Relaxed structures: Sr5Cu3

One point defect at a time was put into Sr5Cu3: Cu vacancy (8-fold site); Cu vacancy (9-fold site); Sr vacancy (4-fold site). The perfect cell has 32 atoms. Its lattice was held, and the atoms relaxed.

Sr5Cu3 (Fmmm), relaxed in r2SCAN:
{"group": "Fmmm", "cell": {"a": 11.517, "b": 11.517, "c": 15.93}, "sites": [["Cu", "8f", 0.25, 0.25, 0.25], ["Cu", "8g", 0.1052, 0, 0], ["Cu", "8h", 0, 0.1053, 0.5], ["Sr", "8e", 0.25, 0.25, 0], ["Sr", "16m", 0, 0.1738, 0.1427], ["Sr", "16n", 0.1738, 0, 0.3573]]}

A neutral Cu vacancy (8-fold site) in Sr5Cu3 (Fmmm), 32-atom cell, relaxed in r2SCAN:
{"group": "C222", "cell": {"a": 11.517, "b": 15.93, "c": 11.517}, "sites": [["Cu", "2b", 0, 0.5, 0], ["Cu", "2c", 0, 0.5, 0.5], ["Cu", "2d", 0, 0, 0.5], ["Cu", "4k", 0.25, 0.25, 0.1441], ["Cu", "4k", 0.25, 0.25, 0.3561], ["Cu", "8l", 0.144, 0.2499, 0.7512], ["Sr", "4g", 0, 0.2532, 0], ["Sr", "4h", 0, 0.2554, 0.5], ["Sr", "8l", 0.0769, 0.1103, 0.2572], ["Sr", "8l", 0.0781, 0.3941, 0.2493], ["Sr", "8l", 0.2456, 0.3908, 0.9225], ["Sr", "8l", 0.2476, 0.107, 0.5775]]}

A neutral Cu vacancy (8-fold site) in Sr5Cu3 (Fmmm), 32-atom cell, relaxed in PBEsol (doubtful: it relaxed to a cell whose proportions differ from the given one's by over 8%):
{"group": "C222", "cell": {"a": 11.312, "b": 15.637, "c": 11.312}, "sites": [["Cu", "2b", 0, 0.5, 0], ["Cu", "2c", 0, 0.5, 0.5], ["Cu", "2d", 0, 0, 0.5], ["Cu", "4k", 0.25, 0.25, 0.1419], ["Cu", "4k", 0.25, 0.25, 0.3593], ["Cu", "8l", 0.1413, 0.2499, 0.7514], ["Sr", "4g", 0, 0.2531, 0], ["Sr", "4h", 0, 0.2553, 0.5], ["Sr", "8l", 0.0774, 0.1102, 0.2572], ["Sr", "8l", 0.0785, 0.3941, 0.2495], ["Sr", "8l", 0.2455, 0.3907, 0.9223], ["Sr", "8l", 0.2476, 0.1069, 0.5781]]}

A neutral Cu vacancy (9-fold site) in Sr5Cu3 (Fmmm), 32-atom cell, relaxed in r2SCAN:
{"group": "Amm2", "cell": {"a": 11.517, "b": 15.93, "c": 11.517}, "sites": [["Cu", "2a", 0, 0, 0.1446], ["Cu", "2a", 0, 0, 0.3543], ["Cu", "2b", 0.5, 0, 0.8718], ["Cu", "4c", 0.1063, 0, 0.7492], ["Cu", "4c", 0.3949, 0, 0.2526], ["Cu", "8f", 0.2513, 0.2469, 0.4994], ["Sr", "4c", 0.2471, 0, 0.494], ["Sr", "4c", 0.2491, 0, 0.0041], ["Sr", "4d", 0, 0.142, 0.5764], ["Sr", "4d", 0, 0.1425, 0.9235], ["Sr", "4e", 0.5, 0.1433, 0.0764], ["Sr", "4e", 0.5, 0.1473, 0.4171], ["Sr", "8f", 0.1729, 0.1448, 0.2492], ["Sr", "8f", 0.3261, 0.1402, 0.7515]]}

A neutral Cu vacancy (9-fold site) in Sr5Cu3 (Fmmm), 32-atom cell, relaxed in PBEsol (doubtful: it relaxed to a cell whose proportions differ from the given one's by over 8%):
{"group": "Amm2", "cell": {"a": 11.312, "b": 15.637, "c": 11.312}, "sites": [["Cu", "2a", 0, 0, 0.142], ["Cu", "2a", 0, 0, 0.3572], ["Cu", "2b", 0.5, 0, 0.8715], ["Cu", "4c", 0.1088, 0, 0.7495], ["Cu", "4c", 0.3922, 0, 0.2516], ["Cu", "8f", 0.2517, 0.2461, 0.4995], ["Sr", "4c", 0.2472, 0, 0.4957], ["Sr", "4c", 0.2491, 0, 0.0026], ["Sr", "4d", 0, 0.1421, 0.5772], ["Sr", "4d", 0, 0.143, 0.9233], ["Sr", "4e", 0.5, 0.1436, 0.0762], ["Sr", "4e", 0.5, 0.1466, 0.4164], ["Sr", "8f", 0.1726, 0.1441, 0.2493], ["Sr", "8f", 0.3261, 0.1413, 0.7518]]}

A neutral Sr vacancy (4-fold site) in Sr5Cu3 (Fmmm), 32-atom cell, relaxed in r2SCAN:
{"group": "C2/m", "cell": {"a": 11.517, "b": 15.93, "c": 11.517, "beta": 90.0}, "sites": [["Cu", "4g", 0, 0.265, 0], ["Cu", "4h", 0, 0.2463, 0.5], ["Cu", "4i", 0.1435, 0.5, 0.7484], ["Cu", "4i", 0.1483, 0, 0.2635], ["Cu", "4i", 0.2323, 0.5, 0.1513], ["Cu", "4i", 0.2469, 0.5, 0.3587], ["Sr", "2b", 0, 0.5, 0], ["Sr", "2c", 0, 0, 0.5], ["Sr", "2d", 0, 0.5, 0.5], ["Sr", "8j", 0.071, 0.3542, 0.2504], ["Sr", "8j", 0.0745, 0.1317, 0.7658], ["Sr", "8j", 0.2356, 0.1342, 0.0704], ["Sr", "8j", 0.2489, 0.1436, 0.4238]]}

A neutral Sr vacancy (4-fold site) in Sr5Cu3 (Fmmm), 32-atom cell, relaxed in PBEsol (doubtful: it relaxed to a cell whose proportions differ from the given one's by over 8%):
{"group": "C2/m", "cell": {"a": 11.312, "b": 15.637, "c": 11.312, "beta": 90.0}, "sites": [["Cu", "4g", 0, 0.2665, 0], ["Cu", "4h", 0, 0.2449, 0.5], ["Cu", "4i", 0.1408, 0.5, 0.7488], ["Cu", "4i", 0.1461, 0, 0.2627], ["Cu", "4i", 0.2336, 0.5, 0.1488], ["Cu", "4i", 0.2476, 0.5, 0.3611], ["Sr", "2b", 0, 0.5, 0], ["Sr", "2c", 0, 0, 0.5], ["Sr", "2d", 0, 0.5, 0.5], ["Sr", "8j", 0.0724, 0.3545, 0.2507], ["Sr", "8j", 0.0742, 0.1321, 0.7652], ["Sr", "8j", 0.236, 0.1343, 0.0706], ["Sr", "8j", 0.2492, 0.1435, 0.423]]}
